Relaxed surfaces of Cs9P4Mg4 (Cmmm)

Miller indices refer to the conventional cell with roughly a = 6.5 Å, b = 50.2 Å, c = 6.5 Å. A slab's termination, or an adsorbate's site, needn't be the most stable one. Unless it was free, the lattice is the bulk crystal's, which may come from another functional.

A (010) slab (18 Cs, 8 Mg and 8 P atoms), relaxed in r2SCAN with the first 30 atoms held:
34
Lattice="8.9262 0 0 0.0057 8.9262 0 0 0 43.353" pbc="T T F"
Cs 0 0 14.326
Cs 4.466 4.463 14.326
Cs 4.463 0 17.375
Cs 0.003 4.463 17.375
Cs 0 0 20.463
Cs 4.466 4.463 20.463
Cs 2.233 2.232 24.694
Cs 6.696 2.232 24.696
Cs 2.236 6.695 24.696
Cs 6.699 6.695 24.694
P 0 0 26.423
P 4.463 0 26.437
P 0.003 4.463 26.437
P 4.466 4.463 26.423
Mg 6.693 0.002 27.813
Mg 4.466 2.23 27.813
Mg 8.926 2.233 27.813
Mg 2.233 4.465 27.813
Mg 6.699 4.461 27.813
Mg 0.006 6.693 27.813
Mg 4.466 6.696 27.813
Mg 2.239 8.924 27.813
P 2.233 2.232 29.203
P 6.696 2.232 29.189
P 2.236 6.695 29.189
P 6.699 6.695 29.203
Cs 0 0 30.932
Cs 4.463 0 30.929
Cs 0.003 4.463 30.929
Cs 4.466 4.463 30.932
Cs 8.929 8.923 8.213
Cs 8.92 4.462 11.207
Cs 4.467 8.917 11.207
Cs 6.7 6.695 35.884

A (010) slab (9 Cs, 4 Mg and 4 P atoms), relaxed in r2SCAN with the first 7 atoms held:
17
Lattice="6.3098 0 0 0 6.3138 0 0 0 39.122" pbc="T T F"
P 3.155 0 12.685
P 0 3.157 12.699
Cs 0 0 14.428
Cs 3.155 3.157 14.426
Cs 0 3.157 18.659
Cs 3.155 0 21.747
Cs 0 3.157 24.796
Cs 3.155 0 8.213
Cs 0 3.157 8.21
P 0 0 9.921
P 3.155 3.157 9.921
Mg 1.579 1.577 11.312
Mg 4.731 1.577 11.312
Mg 1.579 4.736 11.312
Mg 4.731 4.736 11.312
Cs 3.155 0 27.848
Cs 0 3.157 31.029
